Relaxed structures from a DFT study of interstitial H in amorphous In-Ga oxide (In:Ga = 1:5)

They can include metastable forms and reference structures, such as a clean host or a free molecule. Learned potentials proposed many of the starting structures, and made any amorphous part.

A periodic cell (Ga60HIn12O108, charge +1), relaxed in r2SCAN:
181
Lattice="13.0567 0 0 0 13.0567 0 0 0 13.0567" pbc="T T T"
O 4.811 10.496 0
Ga 11.441 1.135 0.077
O 12.447 10.291 0.154
O 12.664 2.513 0.277
Ga 9.675 5.306 0.392
In 6.193 9.035 0.45
In 0.975 11.642 0.374
O 1.829 0.526 0.602
O 6.141 5.668 0.588
Ga 6.392 1.221 0.825
O 4.623 0.381 0.873
Ga 12.266 4.205 0.855
O 12.855 7.471 0.921
O 9.855 8.698 0.916
Ga 2.392 4.046 1.201
O 3.46 5.518 1.233
O 0.74 4.892 1.545
Ga 3.014 8.828 1.5
O 10.847 0.338 1.593
Ga 9.568 11.954 1.598
O 4.715 8.142 1.747
O 2.211 10.412 1.708
Ga 3.121 1.049 1.775
O 10.73 4.453 1.831
O 8.733 6.193 1.854
In 11.649 9.268 1.868
O 7.901 12.382 2.028
Ga 6.914 5.532 2.238
O 3.078 2.78 2.343
Ga 8.863 7.993 2.334
O 7.247 8.885 2.27
Ga 0.553 6.667 2.373
O 6.535 1.581 2.598
O 2.173 7.566 2.578
O 0.286 11.863 2.589
O 10.696 11.005 2.65
O 7.722 4.007 2.894
Ga 3.41 6.237 2.931
Ga 11.766 12.636 3.119
Ga 5.778 8.224 3.325
Ga 1.181 10.405 3.274
O 5.152 4.554 3.382
O 0.004 8.94 3.374
Ga 7.157 0.01 3.488
O 2.73 0.355 3.489
In 9.627 4.51 3.553
O 10.165 8.157 3.585
O 12.688 1.323 3.674
Ga 6.325 3.071 3.732
O 2.351 4.948 3.716
O 6.712 6.661 3.701
O 5.542 12.23 3.82
O 13.009 6.244 4.053
Ga 3.491 3.52 4.213
Ga 1.299 1.166 4.421
O 4.223 7.054 4.355
O 4.918 9.419 4.356
Ga 4.321 0.414 4.455
O 4.795 2.159 4.599
O 9.793 2.656 4.586
O 2.279 10.29 4.677
O 10.788 13.001 4.678
Ga 0.854 4.586 4.819
Ga 11.453 1.918 4.945
O 1.856 2.825 5.005
O 12.178 3.861 5.026
Ga 5.427 5.706 4.958
Ga 12.955 7.861 5.045
O 7.688 0.686 5.116
Ga 3.333 8.652 5.348
Ga 10.048 8.82 5.268
Ga 5.171 10.971 5.283
O 6.945 3.411 5.529
O 9.636 5.42 5.453
O 9.222 10.41 5.644
Ga 8.421 2.292 5.744
O 4.305 4.446 5.826
O 1.615 7.872 5.76
O 11.815 9.186 5.757
O 1.051 0.086 5.928
Ga 10.082 12.012 6.027
O 4.223 12.562 6.018
O 6.769 11.021 6.165
Ga 11.324 5.008 6.258
O 6.474 6.332 6.364
In 2.289 11.498 6.429
O 1.596 4.989 6.549
O 8.816 7.984 6.476
O 3.893 10.043 6.538
Ga 8.325 6.145 6.605
O 12.122 6.659 6.591
Ga 5.289 3.119 6.715
O 11.563 1.478 6.767
Ga 7.86 9.66 6.933
O 3.767 7.351 7.041
In 6.946 12.913 6.975
Ga 2.047 6.698 7.108
O 3.663 2.305 7.302
O 8.97 12.806 7.327
Ga 0.13 0.789 7.367
Ga 2.304 3.51 7.424
Ga 12.183 10.071 7.374
O 8.939 2.47 7.542
O 11.166 11.577 7.516
O 6.255 1.698 7.639
Ga 5.509 7.317 7.593
O 0.889 10.381 7.585
O 6.27 8.969 7.72
O 0.862 2.455 7.857
O 11.343 4.244 7.877
Ga 10.744 2.569 8.115
O 8.315 5.093 8.127
O 5.832 4.072 8.347
Ga 12.177 7.047 8.42
In 4.606 10.267 8.42
O 3.047 12.111 8.425
Ga 7.496 3.196 8.521
O 11.463 8.784 8.548
O 8.847 10.184 8.503
In 4.251 0.747 8.554
O 5.709 12.158 8.559
O 0.99 6.766 8.678
Ga 9.554 11.885 8.803
O 0.386 12.965 8.933
O 2.599 4.265 9.24
O 5.608 6.926 9.396
Ga 9.795 8.878 9.392
In 1.549 11.125 9.494
O 11.681 1.825 9.585
Ga 0.282 2.648 9.581
O 2.999 9.576 9.617
O 10.995 6.435 9.697
O 8.3 7.817 9.696
Ga 5.525 5.119 9.803
Ga 1.479 5.549 9.993
In 8.825 5.822 10.004
O 8.033 12.307 10.114
O 4.522 2.044 10.234
O 7.599 2.348 10.259
O 9.917 3.955 10.315
O 0.051 4.366 10.263
O 5.742 9.967 10.266
Ga 6.369 11.696 10.252
O 10.437 12.417 10.312
Ga 12.192 12.892 10.281
Ga 6.589 8.262 10.485
O 12.849 11.057 10.54
O 1.627 1.971 10.645
Ga 11.444 4.945 10.693
Ga 3.194 3.217 10.846
O 7.039 5.006 10.851
O 0.032 8.153 11.09
O 10.338 9.35 11.147
Ga 6.081 1.577 11.2
O 4.382 4.71 11.197
O 5.251 12.803 11.21
Ga 9.006 2.854 11.444
In 3.696 9.521 11.508
Ga 12.182 9.651 11.47
Ga 8.957 12.931 11.58
O 1.928 6.067 11.681
O 5.168 7.912 11.852
O 2.58 11.48 11.924
O 7.596 8.928 12.024
O 12.748 0.292 12.065
O 9.958 1.409 12.071
O 9.246 6.488 12.057
Ga 9.294 8.283 12.282
O 7.389 0.665 12.426
Ga 1.127 1.738 12.427
H 9.899 10.88 12.388
O 11.399 5.041 12.527
In 4.025 6.318 12.509
Ga 0.905 7.441 12.466
Ga 6.722 4.345 12.55
Ga 4.193 12.182 12.619
O 2.437 3.147 12.658
O 5.872 2.693 12.753
O 2.599 8.258 12.842
O 9.385 11.581 12.819
O 8.524 3.874 12.921

A periodic cell (Ga60HIn12O108, charge +1), relaxed in HSE06:
181
Lattice="13.0567 0 0 0 13.0567 0 0 0 13.0567" pbc="T T T"
Ga 11.433 1.133 0.072
O 12.487 10.297 0.158
O 12.647 2.513 0.288
Ga 9.67 5.31 0.397
In 6.19 9.025 0.447
In 1.012 11.632 0.411
O 1.805 0.537 0.608
O 6.135 5.658 0.596
Ga 6.384 1.244 0.822
O 4.62 0.4 0.878
Ga 12.253 4.196 0.876
O 12.868 7.475 0.925
O 9.874 8.693 0.91
Ga 2.39 4.056 1.191
O 3.45 5.534 1.219
O 0.733 4.885 1.544
Ga 3.005 8.812 1.504
O 10.853 0.331 1.589
Ga 9.578 11.951 1.594
O 2.222 10.4 1.734
Ga 3.107 1.065 1.763
O 10.719 4.465 1.85
O 8.72 6.207 1.834
O 4.713 8.167 1.752
In 11.664 9.271 1.854
O 7.922 12.351 2.056
Ga 6.92 5.544 2.238
O 3.077 2.791 2.326
Ga 8.867 8.001 2.321
O 7.245 8.875 2.255
Ga 0.553 6.652 2.37
O 6.573 1.585 2.591
O 2.167 7.552 2.571
O 10.717 11 2.627
O 0.297 11.854 2.607
O 7.719 4.024 2.908
Ga 3.406 6.229 2.93
Ga 11.771 12.626 3.116
Ga 5.778 8.235 3.321
Ga 1.185 10.393 3.289
O 5.15 4.551 3.381
O 13.054 8.943 3.376
Ga 7.165 0.006 3.488
O 2.731 0.368 3.474
In 9.621 4.482 3.563
O 10.146 8.161 3.585
O 12.688 1.308 3.682
Ga 6.32 3.072 3.728
O 2.352 4.941 3.712
O 6.691 6.666 3.694
O 5.554 12.227 3.821
O 13.019 6.241 4.052
Ga 3.495 3.515 4.206
Ga 4.322 0.403 4.434
Ga 1.302 1.162 4.417
O 4.212 7.053 4.35
O 4.938 9.403 4.393
O 4.79 2.147 4.568
O 9.795 2.646 4.599
O 2.284 10.279 4.688
O 10.794 12.981 4.678
Ga 0.862 4.575 4.821
Ga 11.453 1.903 4.941
Ga 5.418 5.711 4.949
O 1.858 2.821 4.986
O 12.185 3.857 5.024
Ga 12.957 7.854 5.04
O 7.695 0.667 5.121
Ga 10.033 8.813 5.264
Ga 5.175 10.971 5.289
O 9.632 5.412 5.446
Ga 3.337 8.65 5.368
O 6.941 3.384 5.524
O 9.208 10.4 5.644
Ga 8.415 2.273 5.745
O 4.321 4.433 5.814
O 1.613 7.872 5.766
O 11.802 9.159 5.758
O 1.067 0.095 5.931
Ga 10.071 12 6.022
O 4.208 12.545 5.987
Ga 11.323 5.003 6.245
O 6.758 11.026 6.194
O 6.47 6.322 6.362
In 2.293 11.5 6.421
O 1.617 4.982 6.546
O 8.805 7.977 6.472
Ga 8.322 6.14 6.602
O 12.127 6.643 6.591
O 3.889 10.045 6.555
Ga 5.296 3.12 6.72
O 11.577 1.475 6.758
Ga 7.858 9.655 6.941
O 3.765 7.346 7.043
In 6.949 12.913 6.985
Ga 2.043 6.694 7.105
O 3.67 2.315 7.312
O 8.965 12.794 7.328
Ga 0.146 0.8 7.364
Ga 2.308 3.512 7.443
Ga 12.173 10.058 7.362
O 8.936 2.463 7.539
O 11.148 11.553 7.504
O 6.252 1.69 7.633
Ga 5.51 7.316 7.589
O 0.875 10.395 7.564
O 6.264 8.966 7.718
O 0.865 2.462 7.865
O 11.325 4.235 7.858
Ga 10.748 2.56 8.095
O 8.313 5.095 8.13
O 5.842 4.062 8.356
Ga 12.172 7.035 8.413
In 4.613 10.276 8.422
O 3.03 12.139 8.408
Ga 7.506 3.196 8.522
O 11.462 8.772 8.541
O 8.855 10.174 8.505
In 4.245 0.755 8.555
O 5.693 12.169 8.568
O 0.987 6.757 8.673
Ga 9.556 11.876 8.8
O 0.368 12.966 8.923
O 2.582 4.263 9.251
O 5.622 6.921 9.39
Ga 9.804 8.876 9.4
In 1.533 11.133 9.453
O 11.677 1.836 9.568
Ga 0.268 2.665 9.582
O 3.012 9.636 9.638
O 10.997 6.429 9.693
O 8.312 7.817 9.71
Ga 5.537 5.119 9.805
Ga 1.468 5.552 9.998
In 8.826 5.824 10.002
O 8.034 12.296 10.12
O 4.509 2.033 10.241
O 7.597 2.355 10.262
O 9.912 3.974 10.34
O 0.035 4.381 10.263
O 5.757 9.968 10.255
Ga 6.366 11.7 10.254
O 10.435 12.428 10.299
Ga 12.19 12.898 10.28
Ga 6.59 8.262 10.486
O 12.866 11.069 10.539
O 1.605 1.989 10.652
Ga 11.435 4.96 10.719
Ga 3.186 3.215 10.848
O 7.043 5.011 10.857
O 0.024 8.166 11.102
Ga 6.08 1.582 11.199
O 4.374 4.719 11.182
O 10.346 9.355 11.153
O 5.267 12.811 11.221
Ga 9.002 2.86 11.449
In 3.696 9.543 11.524
Ga 12.193 9.672 11.474
Ga 8.951 12.937 11.577
O 1.928 6.091 11.672
O 5.148 7.916 11.848
O 9.271 6.485 12.049
O 7.592 8.89 12.036
O 2.607 11.485 11.984
O 12.733 0.318 12.05
O 9.948 1.413 12.07
Ga 9.302 8.278 12.278
O 7.388 0.679 12.434
Ga 1.106 1.741 12.427
H 9.879 10.879 12.375
O 11.397 5.038 12.549
In 4.014 6.319 12.491
Ga 0.907 7.459 12.467
Ga 6.727 4.353 12.554
Ga 4.223 12.186 12.635
O 5.876 2.703 12.744
O 2.425 3.151 12.654
O 2.595 8.279 12.839
O 9.394 11.593 12.813
O 8.522 3.878 12.925
O 4.856 10.505 13.035

A periodic cell (Ga60In12O108), relaxed in r2SCAN:
180
Lattice="13.0567 0 0 0 13.0567 0 0 0 13.0567" pbc="T T T"
O 4.817 10.467 0.018
Ga 11.442 1.123 0.075
O 12.512 10.265 0.169
O 12.666 2.514 0.272
Ga 9.679 5.328 0.378
In 6.203 9.005 0.448
In 0.993 11.648 0.37
O 1.863 0.526 0.612
O 6.14 5.633 0.606
Ga 12.267 4.207 0.845
O 4.671 0.334 0.892
Ga 6.53 1.084 0.88
O 12.854 7.464 0.889
O 9.886 8.631 0.945
Ga 2.389 4.038 1.224
O 3.454 5.515 1.25
Ga 3.02 8.84 1.506
Ga 9.517 12.002 1.466
O 10.833 0.396 1.614
O 0.738 4.884 1.555
O 2.227 10.429 1.73
Ga 3.18 1.044 1.769
O 10.738 4.477 1.828
O 4.715 8.13 1.758
O 8.726 6.172 1.876
In 11.61 9.364 1.869
O 7.862 12.627 1.952
Ga 6.915 5.524 2.251
Ga 0.535 6.686 2.35
Ga 8.869 7.973 2.348
O 7.253 8.874 2.275
O 3.092 2.771 2.357
O 6.428 1.603 2.643
O 2.163 7.579 2.582
O 10.583 11.059 2.642
O 0.231 11.833 2.589
O 7.714 3.998 2.92
Ga 3.39 6.245 2.941
Ga 11.704 12.629 3.101
Ga 5.777 8.222 3.33
O 13.036 8.937 3.348
Ga 1.165 10.399 3.272
O 5.13 4.548 3.422
Ga 7.141 0.062 3.514
O 2.742 0.352 3.485
In 9.63 4.509 3.547
O 10.152 8.135 3.614
O 12.684 1.312 3.679
O 2.347 4.942 3.725
O 6.692 6.652 3.713
Ga 6.309 3.082 3.763
O 5.556 12.23 3.842
O 13.005 6.241 4.033
Ga 3.486 3.515 4.231
Ga 1.297 1.155 4.41
O 4.205 7.054 4.37
O 4.91 9.422 4.351
Ga 4.321 0.413 4.469
O 9.791 2.657 4.593
O 4.781 2.158 4.674
O 2.255 10.28 4.685
O 10.779 13.004 4.693
Ga 0.843 4.58 4.812
Ga 11.446 1.897 4.948
O 1.847 2.815 5.005
O 12.169 3.857 5.019
Ga 5.403 5.705 4.984
Ga 12.942 7.851 5.025
O 7.697 0.691 5.141
Ga 3.318 8.651 5.349
Ga 10.039 8.8 5.288
Ga 5.169 10.964 5.295
O 9.617 5.399 5.467
O 6.941 3.414 5.555
O 9.208 10.392 5.642
O 11.815 9.179 5.739
Ga 8.425 2.304 5.761
O 1.601 7.861 5.753
O 1.056 0.084 5.929
O 4.286 4.442 5.864
Ga 10.077 11.992 6.025
O 4.21 12.541 6.019
O 6.764 11.017 6.18
Ga 11.313 4.994 6.255
O 6.465 6.322 6.381
In 2.287 11.494 6.439
O 1.585 4.978 6.547
O 8.81 7.965 6.496
O 3.886 10.03 6.543
Ga 8.316 6.127 6.635
O 12.118 6.642 6.575
Ga 5.278 3.097 6.732
O 11.567 1.48 6.776
Ga 7.852 9.647 6.941
O 3.754 7.34 7.045
In 6.954 12.908 6.998
Ga 2.036 6.686 7.1
O 3.659 2.285 7.34
O 8.975 12.787 7.329
Ga 0.135 0.788 7.369
Ga 2.313 3.508 7.427
Ga 12.19 10.054 7.36
O 11.177 11.558 7.491
O 8.94 2.464 7.558
Ga 5.493 7.305 7.608
O 0.895 10.365 7.589
O 6.252 1.686 7.657
O 6.253 8.958 7.713
O 0.867 2.456 7.856
O 11.342 4.237 7.877
Ga 10.748 2.562 8.132
O 8.309 5.083 8.162
O 5.825 4.061 8.365
Ga 12.175 7.024 8.408
In 4.609 10.269 8.426
O 3.058 12.096 8.441
Ga 7.497 3.197 8.544
O 11.458 8.752 8.499
O 8.856 10.156 8.488
In 4.264 0.736 8.605
O 5.721 12.148 8.576
O 0.986 6.752 8.671
Ga 9.552 11.861 8.809
O 0.404 12.961 8.929
O 2.605 4.26 9.244
O 5.585 6.912 9.407
Ga 9.793 8.826 9.359
In 1.551 11.1 9.502
O 11.704 1.832 9.592
Ga 0.304 2.644 9.585
O 3.007 9.559 9.619
O 10.997 6.414 9.688
O 8.274 7.787 9.654
Ga 5.524 5.104 9.825
Ga 1.486 5.548 9.995
In 8.817 5.812 10.057
O 8.066 12.269 10.119
O 4.537 2.028 10.28
O 7.588 2.361 10.271
O 9.91 3.935 10.324
O 0.061 4.361 10.264
O 5.746 9.95 10.267
Ga 6.402 11.675 10.269
O 10.472 12.423 10.261
Ga 12.213 12.89 10.286
Ga 6.593 8.242 10.486
O 12.869 11.074 10.566
O 1.643 1.968 10.657
Ga 11.443 4.92 10.681
Ga 3.201 3.205 10.863
O 7.022 5.015 10.892
O 0.074 8.228 11.07
O 10.374 9.254 11.072
O 4.375 4.695 11.215
O 5.257 12.77 11.209
Ga 6.105 1.551 11.252
Ga 9.018 2.793 11.451
In 3.706 9.508 11.511
Ga 12.146 9.685 11.487
Ga 9.037 12.761 11.64
O 1.932 6.087 11.673
O 5.172 7.891 11.859
O 2.602 11.468 11.932
O 9.981 1.363 12.048
O 7.591 8.915 12.014
O 12.777 0.292 12.077
O 9.244 6.538 12.076
Ga 9.316 8.367 12.293
O 7.421 0.629 12.388
Ga 1.133 1.733 12.444
Ga 0.903 7.475 12.448
O 11.402 5.042 12.514
In 4.021 6.306 12.522
Ga 6.736 4.295 12.582
Ga 4.216 12.16 12.632
O 2.438 3.147 12.675
O 5.928 2.638 12.817
O 9.477 11.488 12.821
O 8.556 3.869 12.912
O 2.612 8.259 12.854

A periodic cell (Ga60HIn12O108, charge -1), relaxed in r2SCAN:
181
Lattice="13.0567 0 0 0 13.0567 0 0 0 13.0567" pbc="T T T"
Ga 11.363 1.124 0.032
O 5.107 10.596 0.064
O 12.538 2.543 0.208
O 12.447 10.292 0.208
Ga 9.624 5.373 0.352
In 0.997 11.597 0.435
O 6.072 5.568 0.554
In 7.123 10.512 0.587
O 1.579 0.551 0.685
O 4.414 0.433 0.827
Ga 12.185 4.226 0.82
Ga 7.318 1.577 0.948
O 12.851 7.452 0.929
O 9.853 8.626 0.856
Ga 2.296 4.027 1.241
O 3.344 5.49 1.26
H 8.774 1.769 1.404
Ga 2.974 8.765 1.549
O 10.854 0.292 1.57
O 0.64 4.854 1.588
Ga 9.612 11.917 1.574
Ga 3.002 1.037 1.748
O 10.663 4.514 1.806
O 8.617 6.192 1.839
O 4.52 7.802 1.833
O 2.215 10.375 1.782
In 11.598 9.224 1.865
Ga 6.791 5.539 2.235
Ga 8.797 7.995 2.247
O 7.286 9.08 2.205
O 7.863 12.017 2.169
O 2.941 2.756 2.388
Ga 0.499 6.632 2.401
O 6.46 1.496 2.636
O 0.273 11.862 2.638
O 2.066 7.582 2.68
O 10.708 10.999 2.694
O 7.607 3.998 2.884
Ga 3.414 6.322 2.93
Ga 5.787 8.369 3.043
Ga 11.755 12.642 3.146
Ga 1.096 10.365 3.284
O 5.107 4.562 3.423
O 12.984 8.916 3.409
O 2.632 0.333 3.49
In 9.535 4.46 3.499
O 10.132 8.214 3.476
Ga 7.052 12.988 3.47
O 6.55 6.767 3.605
O 12.647 1.347 3.686
Ga 6.244 3.004 3.742
O 2.315 4.963 3.72
O 5.435 12.173 3.753
O 12.963 6.231 4.092
O 4.743 9.428 4.093
Ga 3.428 3.524 4.216
Ga 4.238 0.372 4.401
Ga 1.253 1.171 4.443
O 4.695 2.121 4.596
O 9.726 2.663 4.647
O 3.995 7.001 4.578
O 2.167 10.279 4.707
O 10.759 13.053 4.688
Ga 0.833 4.6 4.853
Ga 11.421 1.955 4.974
O 12.149 3.851 5.038
Ga 5.319 5.748 4.97
O 7.658 0.583 5.112
O 1.822 2.819 5.069
Ga 12.914 7.83 5.109
Ga 10.034 8.991 5.104
Ga 3.192 8.661 5.178
Ga 5.053 10.874 5.177
O 9.637 5.487 5.3
O 6.865 3.266 5.545
O 9.199 10.538 5.57
O 11.777 9.216 5.739
Ga 8.364 2.209 5.789
O 0.98 0.07 5.939
O 4.274 4.405 5.866
O 1.579 7.861 5.857
O 6.691 10.898 5.992
O 4.167 12.469 5.951
Ga 10.041 12.096 6.052
Ga 11.238 5.023 6.228
O 8.741 8.105 6.192
O 6.468 6.28 6.304
Ga 8.352 6.295 6.438
O 3.854 9.913 6.465
In 2.249 11.484 6.459
O 1.58 4.978 6.587
O 12.067 6.66 6.588
Ga 5.268 3.087 6.737
O 11.477 1.489 6.802
Ga 7.811 9.632 6.836
In 6.826 12.742 6.888
Ga 2.076 6.671 7.185
Ga 0.053 0.776 7.377
O 3.675 2.281 7.414
Ga 2.289 3.478 7.432
Ga 12.123 10.081 7.369
O 8.854 12.798 7.358
O 3.766 7.207 7.483
O 11.116 11.602 7.527
O 8.841 2.478 7.616
O 6.254 8.886 7.645
O 0.837 10.364 7.603
O 6.161 1.5 7.679
Ga 5.57 7.186 7.652
O 11.356 4.237 7.837
O 0.842 2.421 7.864
O 8.636 5.469 7.965
Ga 10.673 2.619 8.176
O 5.984 3.945 8.357
Ga 12.14 7.017 8.423
In 4.552 10.024 8.386
O 8.827 10.137 8.397
O 2.957 12.119 8.418
O 11.423 8.761 8.507
O 5.62 11.987 8.479
In 4.209 0.682 8.702
Ga 7.304 2.663 8.677
O 0.931 6.717 8.709
Ga 9.458 11.848 8.82
O 0.316 12.938 8.929
O 2.576 4.224 9.289
O 5.888 6.766 9.407
Ga 9.775 8.889 9.38
In 1.516 11.073 9.52
O 11.644 1.817 9.592
Ga 0.27 2.604 9.592
O 10.994 6.426 9.73
O 3 9.609 9.725
Ga 5.573 5.008 9.818
In 8.78 5.852 9.925
O 8.296 7.903 9.889
Ga 1.454 5.524 10.034
O 7.975 12.15 10.142
O 9.892 3.891 10.227
O 5.711 9.88 10.242
Ga 6.284 11.612 10.178
O 0.024 4.317 10.286
O 10.368 12.357 10.323
Ga 12.119 12.861 10.27
O 4.548 2.019 10.365
O 7.562 2.051 10.4
O 12.836 11.066 10.589
O 1.619 1.925 10.655
Ga 11.405 4.907 10.665
Ga 6.575 8.239 10.692
O 7.135 4.764 10.772
Ga 3.18 3.202 10.898
O 0.035 8.208 11.122
O 10.35 9.321 11.095
O 5.13 12.709 11.114
O 4.437 4.648 11.241
Ga 9.006 2.807 11.393
Ga 5.994 1.374 11.478
Ga 12.131 9.673 11.524
In 3.84 9.503 11.617
O 1.915 6.052 11.71
O 5.053 7.796 11.693
Ga 8.883 12.72 11.664
O 12.662 0.326 12.01
O 9.129 6.515 12.03
O 9.838 1.299 12.067
O 2.637 11.369 12.069
Ga 9.218 8.345 12.203
O 7.523 9.035 12.183
Ga 1.034 1.727 12.421
Ga 6.767 4.32 12.513
O 11.344 5.087 12.492
Ga 0.921 7.459 12.466
O 7.252 0.332 12.556
In 4.096 6.287 12.611
O 2.355 3.132 12.683
Ga 4.214 12.168 12.707
O 6.144 2.626 12.897
O 8.586 3.879 12.866
O 2.591 8.28 12.876
O 9.072 11.383 12.958

A periodic cell (Ga60HIn12O108, charge -1), relaxed in HSE06:
181
Lattice="13.0567 0 0 0 13.0567 0 0 0 13.0567" pbc="T T T"
Ga 11.353 1.124 0.03
O 5.153 10.599 0.059
O 12.53 2.533 0.235
O 12.484 10.291 0.21
Ga 9.619 5.367 0.359
In 1.041 11.572 0.474
O 6.064 5.563 0.556
In 7.143 10.482 0.596
O 1.575 0.539 0.668
Ga 12.172 4.21 0.845
O 4.412 0.428 0.862
Ga 7.325 1.591 0.94
O 12.858 7.453 0.929
O 9.867 8.627 0.86
Ga 2.297 4.039 1.226
O 3.338 5.506 1.24
H 8.788 1.783 1.394
Ga 2.961 8.75 1.547
O 10.852 0.282 1.563
O 0.635 4.848 1.583
Ga 9.608 11.919 1.569
Ga 2.985 1.05 1.737
O 10.652 4.516 1.825
O 8.607 6.199 1.824
O 2.226 10.361 1.815
O 4.512 7.818 1.855
In 11.61 9.229 1.858
Ga 6.787 5.544 2.233
Ga 8.804 7.994 2.242
O 7.288 9.068 2.209
O 7.87 12.005 2.177
O 2.932 2.766 2.367
Ga 0.495 6.615 2.393
O 6.498 1.501 2.641
O 2.053 7.566 2.66
O 10.716 10.996 2.667
O 0.277 11.844 2.657
O 7.605 4.013 2.896
Ga 3.408 6.326 2.921
Ga 5.785 8.372 3.056
Ga 11.754 12.629 3.139
Ga 1.103 10.352 3.31
O 5.111 4.563 3.409
O 12.978 8.92 3.412
O 2.629 0.347 3.477
In 9.525 4.442 3.508
O 10.122 8.215 3.479
Ga 7.063 12.987 3.471
O 6.54 6.766 3.599
O 12.641 1.329 3.687
Ga 6.237 3.007 3.736
O 2.321 4.963 3.712
O 5.451 12.175 3.766
O 12.97 6.226 4.089
Ga 3.427 3.522 4.202
O 4.779 9.417 4.15
Ga 4.237 0.367 4.379
Ga 1.251 1.169 4.435
O 4.687 2.116 4.559
O 9.726 2.655 4.649
O 3.991 7.004 4.565
O 2.178 10.264 4.725
O 10.759 13.031 4.685
Ga 0.843 4.588 4.847
Ga 11.42 1.944 4.962
O 1.817 2.819 5.038
O 12.155 3.846 5.028
Ga 5.314 5.755 4.956
O 7.664 0.566 5.121
Ga 12.92 7.822 5.1
Ga 10.025 8.972 5.111
Ga 3.213 8.657 5.223
Ga 5.062 10.886 5.195
O 9.628 5.474 5.3
O 6.859 3.243 5.539
O 9.188 10.518 5.571
O 11.768 9.189 5.741
Ga 8.358 2.194 5.78
O 4.288 4.402 5.842
O 0.991 0.08 5.936
O 1.577 7.857 5.857
O 4.151 12.468 5.926
O 6.683 10.909 6.044
Ga 10.032 12.076 6.045
Ga 11.243 5.018 6.206
O 8.737 8.094 6.203
O 6.461 6.281 6.295
Ga 8.345 6.285 6.442
O 3.854 9.934 6.493
In 2.254 11.494 6.452
O 1.597 4.968 6.58
O 12.073 6.644 6.584
Ga 5.27 3.102 6.736
O 11.494 1.486 6.782
Ga 7.815 9.625 6.848
In 6.836 12.75 6.912
Ga 2.071 6.666 7.178
Ga 0.067 0.786 7.37
O 3.679 2.304 7.414
O 3.764 7.219 7.43
Ga 12.118 10.065 7.36
O 8.857 12.781 7.36
Ga 2.286 3.485 7.46
O 11.099 11.572 7.515
O 8.837 2.462 7.604
Ga 5.565 7.183 7.645
O 6.255 8.879 7.649
O 0.828 10.378 7.585
O 6.158 1.501 7.675
O 11.32 4.233 7.811
O 0.841 2.428 7.875
O 8.588 5.475 7.981
Ga 10.676 2.604 8.139
O 5.982 3.94 8.362
Ga 12.137 7.004 8.413
In 4.583 10.03 8.392
O 8.833 10.122 8.408
O 2.913 12.185 8.397
O 11.422 8.746 8.501
O 5.596 12.008 8.497
In 4.196 0.702 8.687
Ga 7.306 2.664 8.663
O 0.931 6.707 8.702
Ga 9.461 11.833 8.818
O 0.283 12.937 8.916
O 2.561 4.226 9.298
O 5.854 6.773 9.403
Ga 9.784 8.878 9.391
In 1.506 11.09 9.478
O 11.626 1.83 9.568
Ga 0.245 2.615 9.594
O 10.997 6.42 9.723
O 3.029 9.684 9.732
Ga 5.581 5.014 9.816
In 8.786 5.85 9.929
O 8.302 7.895 9.905
Ga 1.441 5.525 10.038
O 7.971 12.157 10.136
O 5.732 9.889 10.246
Ga 6.277 11.629 10.189
O 9.885 3.916 10.258
O 0.006 4.33 10.28
O 10.367 12.347 10.318
Ga 12.114 12.856 10.271
O 4.527 2.004 10.365
O 7.552 2.079 10.394
O 12.865 11.076 10.595
O 1.592 1.943 10.658
Ga 11.396 4.921 10.691
Ga 6.579 8.244 10.704
O 7.13 4.796 10.785
Ga 3.169 3.197 10.897
O 0.04 8.212 11.13
O 10.37 9.312 11.1
O 5.147 12.719 11.147
O 4.428 4.65 11.224
Ga 9.001 2.81 11.395
Ga 5.995 1.388 11.473
Ga 12.152 9.684 11.525
In 3.847 9.519 11.624
O 1.917 6.067 11.702
O 5.043 7.806 11.692
Ga 8.877 12.725 11.658
O 12.641 0.359 11.989
O 9.163 6.51 12.029
O 9.836 1.302 12.055
O 2.679 11.355 12.134
Ga 9.238 8.334 12.207
O 7.539 9.008 12.198
Ga 1.017 1.723 12.42
O 7.269 0.367 12.544
Ga 6.766 4.326 12.515
O 11.344 5.071 12.517
Ga 0.926 7.468 12.47
In 4.096 6.281 12.588
O 2.345 3.13 12.677
Ga 4.25 12.168 12.741
O 6.142 2.634 12.891
O 8.578 3.88 12.867
O 2.59 8.298 12.87
O 9.052 11.391 12.957
